Relaxed surfaces of ZnP2BeON4 (Cmc21)

Miller indices refer to the conventional cell with roughly a = 2.8 Å, b = 9.8 Å, c = 12.8 Å. A slab's termination, or an adsorbate's site, needn't be the most stable one. Unless it was free, the lattice is the bulk crystal's, which may come from another functional.

A (021) slab (6 Be, 24 N, 6 O, 12 P and 6 Zn atoms), relaxed in r2SCAN with the first 23 atoms held:
54
Lattice="2.7788 0 0 1.3894 13.6283 0 0 0 28.0812" pbc="T T F"
Zn 2.779 12.848 11.545
N 1.389 4.765 11.759
Zn 2.779 6.194 11.961
N 1.389 1.181 12.065
Be 1.389 10.31 12.138
O 2.779 9.493 12.689
N 1.389 11.924 12.654
P 2.779 1.433 12.931
Be 1.389 3.915 13.225
O 2.779 2.94 13.365
N 2.779 7.087 13.691
P 2.779 8.669 14.023
N 2.779 0.484 14.239
P 1.389 12.439 14.17
N 1.389 4.999 14.558
N 1.389 9.063 14.834
P 2.779 5.893 14.865
N 2.779 11.983 14.998
Zn 2.779 0.984 16.12
N 2.779 6.529 16.334
Zn 1.389 7.958 16.536
N 2.779 2.945 16.64
Be 2.779 12.075 16.713
Zn 1.389 10.908 6.729
N 1.389 13.084 7.462
O 1.389 7.725 8.087
Be 2.779 8.556 8.061
N 2.779 10.15 8.097
P 2.779 13.247 8.312
O 1.389 1.152 8.875
N 1.389 5.293 9.114
Be 2.779 1.857 9.28
P 1.389 6.809 9.441
P 2.779 10.691 9.603
N 2.779 12.352 9.644
N 2.779 3.235 10.006
N 2.779 7.336 10.192
P 1.389 4.176 10.261
N 1.389 10.241 10.423
N 1.389 0.053 17.193
O 1.389 11.245 17.272
P 1.389 3.17 17.533
Be 2.779 5.632 17.811
O 1.389 4.702 17.92
N 1.389 8.834 18.257
P 1.389 10.417 18.605
P 1.389 0.59 18.824
N 1.389 2.238 18.816
N 2.779 6.736 19.134
P 1.389 7.617 19.449
N 2.779 10.801 19.437
N 2.779 0.078 19.49
N 1.389 8.226 20.932
Zn 2.779 9.492 20.964

A (010) slab (6 Be, 24 N, 6 O, 12 P and 6 Zn atoms), relaxed in r2SCAN:
54
Lattice="2.7788 0 0 0 12.7155 0 0 0 27.364" pbc="T T F"
O 1.389 4.161 7.006
N 1.389 1.465 7.1
Zn 1.389 7.544 7.409
N 0 11.92 7.388
Be 0 4.781 7.592
P 1.389 12.667 7.749
P 1.389 2.778 7.873
N 0 6.333 8.133
N 1.389 9.259 8.468
N 0 3.125 8.781
P 0 9.295 9.367
N 1.389 0.184 9.47
P 0 6.42 9.757
Zn 0 1.448 10.103
N 1.389 5.706 10.347
N 0 7.968 10.324
O 0 10.569 10.263
Be 1.389 11.576 10.491
Be 1.389 5.183 11.98
N 0 1.636 12.091
O 0 4.24 12.131
N 1.389 12.076 12.147
Zn 0 7.751 12.279
P 0 0.091 12.743
P 0 2.952 13.022
N 1.389 6.509 13.014
N 0 9.383 13.441
N 1.389 3.025 13.923
N 0 0.151 14.35
P 1.389 9.31 14.342
P 1.389 6.449 14.621
Zn 1.389 1.393 15.086
N 0 5.718 15.217
O 1.389 10.598 15.233
N 1.389 7.994 15.273
Be 0 11.541 15.384
Be 0 5.218 16.873
N 1.389 1.61 17.04
N 0 12.064 17.017
O 1.389 4.211 17.101
Zn 1.389 7.805 17.261
P 1.389 0.062 17.607
N 0 6.542 17.894
P 1.389 2.937 17.997
N 1.389 9.483 18.584
N 0 2.901 18.896
N 1.389 12.691 19.231
P 0 9.136 19.491
P 0 6.309 19.615
Be 1.389 11.139 19.772
Zn 0 1.186 19.955
N 1.389 5.562 19.976
N 0 7.823 20.264
O 0 10.519 20.358

A (041) slab (10 Be, 40 N, 10 O, 20 P and 10 Zn atoms), relaxed in r2SCAN with the first 37 atoms held:
90
Lattice="2.7788 0 0 1.3894 25.8995 0 0 0 27.6185" pbc="T T F"
P 1.389 2.186 11.416
O 2.779 12.958 11.826
Zn 2.779 23.031 11.785
N 2.779 5.311 11.946
P 2.779 8.752 11.889
Be 1.389 13.943 11.86
Be 1.389 20.429 11.92
N 2.779 10.386 12.252
O 2.779 19.527 12.318
N 1.389 8.156 12.623
N 2.779 24.87 12.643
N 1.389 21.927 12.714
N 2.779 16.982 12.879
N 1.389 2.552 12.975
Zn 2.779 3.923 13.426
N 1.389 14.774 13.364
P 2.779 18.48 13.486
P 1.389 24.965 13.54
P 2.779 15.6 13.824
O 2.779 0.472 14.234
Zn 2.779 10.546 14.192
Be 1.389 1.457 14.268
Be 1.389 7.943 14.328
P 1.389 22.166 14.297
N 1.389 18.725 14.353
O 2.779 7.042 14.726
N 1.389 23.8 14.66
N 2.779 21.57 15.03
N 1.389 9.441 15.121
N 2.779 12.384 15.05
N 2.779 4.496 15.287
N 2.779 15.966 15.382
N 1.389 2.288 15.771
Zn 1.389 17.337 15.833
P 2.779 5.995 15.893
P 1.389 12.48 15.947
P 2.779 3.114 16.231
Zn 1.389 21.833 6.791
O 1.389 18.499 7.387
Be 2.779 19.251 7.707
N 1.389 23.936 7.802
N 2.779 20.879 7.941
N 1.389 15.892 8.007
P 1.389 17.324 8.541
N 2.779 13.727 8.699
P 2.779 23.949 8.668
P 1.389 14.527 8.925
Zn 1.389 9.598 9.33
N 2.779 17.818 9.361
P 2.779 21.199 9.509
O 2.779 25.366 9.494
N 2.779 22.838 9.823
O 1.389 6.072 9.931
Be 2.779 0.084 10.023
Be 2.779 6.899 10.013
N 1.389 11.401 10.236
N 1.389 20.636 10.239
N 2.779 8.463 10.294
N 1.389 3.497 10.488
N 1.389 15.049 10.573
N 2.779 1.304 11.004
Zn 2.779 16.406 10.983
P 1.389 4.927 11.096
P 2.779 11.558 11.12
O 1.389 13.91 16.604
Be 2.779 14.84 16.672
Zn 1.389 23.976 16.658
N 1.389 6.187 16.77
P 1.389 9.709 16.813
Be 2.779 21.364 16.769
N 1.389 11.339 17.062
O 1.389 20.452 17.164
N 2.779 9.086 17.382
N 2.779 22.872 17.524
N 1.389 25.885 17.568
N 1.389 17.895 17.685
N 2.779 3.423 17.812
N 2.779 15.675 18.175
Zn 1.389 4.81 18.281
P 1.389 19.388 18.32
P 2.779 25.76 18.514
P 1.389 16.486 18.64
Be 2.779 2.022 18.657
O 1.389 1.389 19.149
N 2.779 19.609 19.206
P 2.779 23.028 19.25
N 2.779 24.647 19.563
N 1.389 22.387 19.771
N 1.389 16.814 20.211
Zn 2.779 18.052 20.472

A (001) slab (4 Be, 16 N, 4 O, 8 P and 4 Zn atoms), relaxed in r2SCAN with the first 14 atoms held:
36
Lattice="5.0967 0 0 -1.5151 5.3471 0 0 0 26.6555" pbc="T T F"
N 2.698 2.209 12.007
N 1.94 4.882 12.007
P 1.159 1.772 12.072
P 0.401 4.446 12.072
N 0.953 0.27 12.796
N 0.195 2.944 12.796
Be 3.72 2.498 13.328
Be 2.963 5.172 13.328
O 3.887 1.101 14.288
O 3.13 3.775 14.288
P 2.975 0.843 15.538
N 1.732 1.935 15.462
P 2.218 3.517 15.538
N 0.974 4.608 15.462
Be 5.083 0.026 7.885
O 0.318 1.465 7.996
O -0.535 4.281 8.027
N 2.614 0.72 9.036
N 1.791 3.422 8.978
P 1.324 1.821 9.136
P 0.524 4.489 9.157
N 0.533 1.596 10.522
N -0.254 4.259 10.54
Zn 3.742 1.065 10.761
Zn 2.963 3.725 10.759
N 3.84 1.089 16.871
N 3.04 3.741 16.902
Zn 0.577 1.568 17.079
Zn -0.218 4.315 17.117
N 1.618 0.48 18.255
N 0.866 3.11 18.342
P 3.127 0.832 18.407
P 2.398 3.62 18.459
N 3.328 2.388 19.175
N 2.501 5.049 19.178
Be -0.257 2.764 19.297
